Relaxed structures: Pmc21 ScAlN2(010) [wurtzite (10-10)] on R-3m MgAl2Se4(0001)

4 cells of ScAlN2(010) on 5 of MgAl2Se4(0001), with [100] along [10-10]; the film is strained by +1.0% and −1.8% in the plane and +0.5% along its normal. The learned potential PET-MAD placed the film on the substrate, for up to three pairs of terminations. DFT then relaxed up to 6 Å on each side of the interface, with the rest of the substrate held and the rest of the film rigid, and the same atoms of each slab alone.

The interface (52 Al, 10 Mg, 64 N, 32 Sc and 40 Se atoms), relaxed in r2SCAN+rVV10:
198
Lattice="0 6.7102 0 -9.6854 -3.3551 0 0 0 60.48" pbc="T T F"
Se -7.745 -2.251 6.901
Se -9.682 1.104 6.901
Se -5.808 1.104 6.901
Se -1.934 1.104 6.901
Se -3.871 4.459 6.901
Al -9.683 -1.133 7.961
Al -5.809 -1.133 7.961
Al -7.746 2.222 7.961
Al -3.872 2.222 7.961
Al -1.935 5.577 7.961
Se -5.81 -1.119 10.244
Se -7.747 2.236 10.244
Se -3.873 2.236 10.244
Se 0.001 2.236 10.244
Se -1.936 5.591 10.244
Mg -7.748 -2.237 11.678
Mg -5.811 1.118 11.678
Mg -1.937 1.118 11.678
Mg -3.874 4.473 11.678
Mg 0 4.473 11.678
Se -7.748 0 13.111
Se -3.874 0 13.111
Se 0 0 13.111
Se -5.811 3.355 13.111
Se -1.937 3.355 13.111
Al -7.748 0 15.396
Al -3.874 0 15.396
Al 0 0 15.396
Al -5.811 3.355 15.396
Al -1.937 3.355 15.396
Se -7.748 -2.237 16.448
Se -5.811 1.118 16.448
Se -1.937 1.118 16.448
Se -3.874 4.473 16.448
Se 0 4.474 16.448
Se -7.748 0 19.766
Se -3.874 0 19.766
Se 0 0 19.766
Se -5.811 3.355 19.766
Se -1.937 3.355 19.766
Al -7.748 -2.237 20.818
Al -5.811 1.118 20.818
Al -1.937 1.118 20.818
Al -3.874 4.473 20.818
Al 0 4.473 20.818
Se -7.748 -2.237 23.103
Se -5.811 1.118 23.103
Se -1.937 1.118 23.103
Se -3.874 4.473 23.103
Se 0 4.474 23.103
Mg -7.748 0 24.535
Mg -3.874 0 24.535
Mg 0 0 24.535
Mg -5.811 3.355 24.535
Mg -1.937 3.355 24.535
Se -7.75 2.229 25.916
Se -1.931 5.586 25.933
Se -5.8 -1.108 26.009
Se -3.886 2.242 25.986
Se -0.005 2.256 26.029
Al -7.763 2.292 28.185
Al -1.899 5.623 28.207
Al -5.779 -1.135 28.304
Al -3.914 2.246 28.274
Al -0.011 2.208 28.333
Se -7.723 0.034 29.313
Se -3.797 0.004 29.321
Se -9.669 3.33 29.326
Se -5.873 3.348 29.34
Se -1.988 3.383 29.332
Sc -7.654 -1.646 32.043
Sc -7.664 1.675 32.04
Sc -2.814 1.697 32.038
Sc -2.822 5.04 32.037
N -4.888 -1.663 32.098
N -4.876 1.695 32.102
N -0.038 1.699 32.095
N -0.038 5.041 32.11
Al -5.271 0.018 32.948
Al -0.433 0.014 32.946
Al -5.283 3.369 32.947
Al -0.439 3.371 32.952
N -7.189 0.016 33.089
N -2.352 0.013 33.066
N -7.2 3.37 33.061
N -2.355 3.37 33.081
N -9.619 0.015 34.768
N -4.773 0.016 34.764
N -9.619 3.373 34.761
N -4.78 3.372 34.763
Al -7.74 0.016 34.885
Al -2.894 0.016 34.873
Al -7.739 3.372 34.869
Al -2.899 3.372 34.879
N -7.374 -1.663 35.79
Sc -5.207 -1.66 35.839
N -7.375 1.696 35.789
Sc -5.206 1.694 35.839
N -2.533 1.693 35.789
Sc -0.365 1.693 35.84
N -2.532 5.05 35.789
Sc -0.364 5.05 35.839
Sc -7.627 -1.662 37.921
Sc -7.627 1.693 37.921
Sc -2.785 1.693 37.921
Sc -2.785 5.048 37.921
N -4.955 -1.661 37.972
N -4.955 1.694 37.972
N -0.113 1.694 37.972
N -0.113 5.05 37.972
Al -5.309 0.013 38.901
Al -0.466 0.013 38.901
Al -5.309 3.368 38.901
Al -0.466 3.368 38.901
N -7.192 0.014 39.016
N -2.349 0.015 39.016
N -7.192 3.37 39.016
N -2.349 3.37 39.016
N -9.612 0.016 40.686
N -4.77 0.016 40.686
N -9.612 3.372 40.686
N -4.77 3.372 40.686
Al -7.728 0.013 40.802
Al -2.886 0.013 40.802
Al -7.728 3.368 40.802
Al -2.886 3.368 40.802
N -7.378 -1.659 41.731
N -7.378 1.696 41.731
N -2.535 1.696 41.731
N -2.535 5.051 41.731
Sc -5.204 -1.661 41.781
Sc -5.204 1.694 41.781
Sc -0.361 1.694 41.781
Sc -0.361 5.049 41.781
Sc -7.627 -1.662 43.869
N -4.955 -1.661 43.919
Sc -7.627 1.693 43.869
N -4.955 1.694 43.919
Sc -2.785 1.693 43.869
N -0.113 1.694 43.919
Sc -2.785 5.048 43.869
N -0.113 5.05 43.919
Al -5.309 0.013 44.848
Al -0.466 0.013 44.848
Al -5.309 3.368 44.848
Al -0.466 3.368 44.848
N -7.192 0.014 44.963
N -2.349 0.015 44.963
N -7.192 3.37 44.963
N -2.349 3.37 44.963
N -9.612 0.016 46.634
N -4.77 0.016 46.634
N -9.612 3.372 46.634
N -4.77 3.372 46.634
Al -7.728 0.013 46.749
Al -2.886 0.013 46.749
Al -7.728 3.368 46.749
Al -2.886 3.368 46.749
N -7.378 -1.659 47.679
Sc -5.204 -1.661 47.729
N -7.378 1.696 47.679
Sc -5.204 1.694 47.729
N -2.535 1.696 47.679
Sc -0.361 1.694 47.729
Sc -0.361 5.049 47.729
N -2.535 5.051 47.679
Sc -7.623 -1.659 49.81
Sc -7.623 1.696 49.81
Sc -2.781 1.696 49.81
Sc -2.781 5.052 49.81
N -4.957 -1.659 49.857
N -4.957 1.697 49.857
N -0.114 1.697 49.857
N -0.114 5.052 49.857
Al -5.313 0.019 50.766
Al -0.47 0.019 50.766
Al -5.313 3.374 50.766
Al -0.47 3.374 50.766
N -7.192 0.018 50.882
N -2.35 0.018 50.882
N -7.192 3.373 50.882
N -2.35 3.374 50.882
N -9.604 0.017 52.565
N -4.761 0.017 52.565
N -9.604 3.372 52.565
N -4.761 3.372 52.565
Al -7.681 0.017 52.709
Al -2.839 0.017 52.709
Al -7.681 3.372 52.709
Al -2.839 3.372 52.709
N -7.301 -1.662 53.555
Sc -5.235 -1.66 53.578
N -7.301 1.693 53.555
Sc -5.235 1.695 53.578
N -2.458 1.693 53.555
Sc -0.392 1.695 53.578
N -2.458 5.048 53.555
Sc -0.392 5.05 53.578

The strained slab of Pmc21 ScAlN2(010) [wurtzite (10-10)] alone (32 Al, 64 N and 32 Sc atoms), relaxed in r2SCAN+rVV10:
128
Lattice="0 6.7102 0 -9.6854 -3.3551 0 0 0 34.56" pbc="T T F"
Sc -7.664 -1.658 6.513
Sc -7.663 1.697 6.513
Sc -2.821 1.697 6.513
Sc -2.821 5.052 6.513
N -4.88 -1.658 6.553
N -4.88 1.697 6.554
N -0.037 1.697 6.553
N -0.037 5.052 6.553
Al -5.274 0.019 7.394
Al -0.431 0.019 7.394
Al -5.274 3.375 7.394
Al -0.431 3.375 7.394
N -7.197 0.019 7.534
N -2.355 0.019 7.533
N -7.197 3.375 7.534
N -2.355 3.375 7.533
N -9.623 0.02 9.218
N -4.78 0.02 9.218
N -9.623 3.375 9.218
N -4.78 3.375 9.218
Al -7.745 0.02 9.337
Al -2.902 0.02 9.337
Al -7.745 3.375 9.337
Al -2.902 3.375 9.337
N -7.38 -1.658 10.245
N -7.38 1.697 10.245
N -2.537 1.697 10.245
N -2.537 5.052 10.245
Sc -5.211 -1.658 10.293
Sc -5.211 1.697 10.293
Sc -0.369 1.697 10.293
Sc -0.368 5.052 10.293
Sc -7.633 -1.66 12.376
N -4.961 -1.659 12.427
Sc -7.633 1.695 12.376
N -4.961 1.697 12.427
Sc -2.79 1.695 12.376
N -0.118 1.696 12.427
Sc -2.79 5.05 12.376
N -0.118 5.052 12.427
Al -5.315 0.015 13.356
Al -0.472 0.015 13.356
Al -5.315 3.37 13.356
Al -0.472 3.37 13.356
N -7.198 0.017 13.471
N -2.355 0.017 13.471
N -7.198 3.372 13.471
N -2.355 3.372 13.471
N -9.618 0.018 15.141
N -4.776 0.019 15.141
N -9.618 3.374 15.141
N -4.776 3.374 15.141
Al -7.734 0.015 15.257
Al -2.892 0.015 15.257
Al -7.734 3.37 15.257
Al -2.892 3.37 15.257
N -7.384 -1.657 16.186
Sc -5.21 -1.659 16.236
N -7.384 1.698 16.186
Sc -5.21 1.696 16.236
N -2.541 1.698 16.186
Sc -0.367 1.696 16.236
N -2.541 5.053 16.186
Sc -0.367 5.051 16.236
Sc -7.633 -1.66 18.324
Sc -7.633 1.695 18.324
Sc -2.79 1.695 18.324
Sc -2.79 5.05 18.324
N -4.961 -1.659 18.374
N -4.961 1.697 18.374
N -0.118 1.696 18.374
N -0.118 5.052 18.374
Al -5.315 0.015 19.304
Al -0.472 0.015 19.304
Al -5.315 3.37 19.304
Al -0.472 3.37 19.304
N -7.198 0.017 19.418
N -2.355 0.017 19.418
N -7.198 3.372 19.418
N -2.355 3.372 19.418
N -9.618 0.018 21.089
N -4.776 0.019 21.089
N -9.618 3.374 21.089
N -4.776 3.374 21.089
Al -7.734 0.015 21.204
Al -2.892 0.015 21.204
Al -7.734 3.37 21.204
Al -2.892 3.37 21.204
N -7.384 -1.657 22.134
N -7.384 1.698 22.134
N -2.541 1.698 22.134
N -2.541 5.053 22.134
Sc -5.21 -1.659 22.184
Sc -5.21 1.696 22.184
Sc -0.367 1.696 22.184
Sc -0.367 5.051 22.184
Sc -7.629 -1.657 24.265
N -4.963 -1.656 24.312
Sc -7.629 1.698 24.265
N -4.963 1.699 24.312
Sc -2.787 1.699 24.265
N -0.12 1.699 24.312
Sc -2.787 5.054 24.265
N -0.12 5.054 24.312
Al -5.319 0.021 25.221
Al -0.476 0.021 25.221
Al -5.319 3.376 25.221
Al -0.476 3.376 25.221
N -7.198 0.02 25.337
N -2.355 0.021 25.337
N -7.198 3.376 25.337
N -2.355 3.376 25.337
N -9.61 0.019 27.02
N -4.767 0.019 27.02
N -9.61 3.374 27.02
N -4.767 3.374 27.02
Al -7.687 0.019 27.164
Al -2.844 0.019 27.164
Al -7.687 3.374 27.164
Al -2.844 3.374 27.164
N -7.307 -1.66 28.01
Sc -5.24 -1.658 28.033
N -7.307 1.696 28.01
Sc -5.24 1.697 28.033
N -2.464 1.696 28.01
Sc -0.398 1.697 28.033
N -2.464 5.051 28.01
Sc -0.398 5.052 28.033
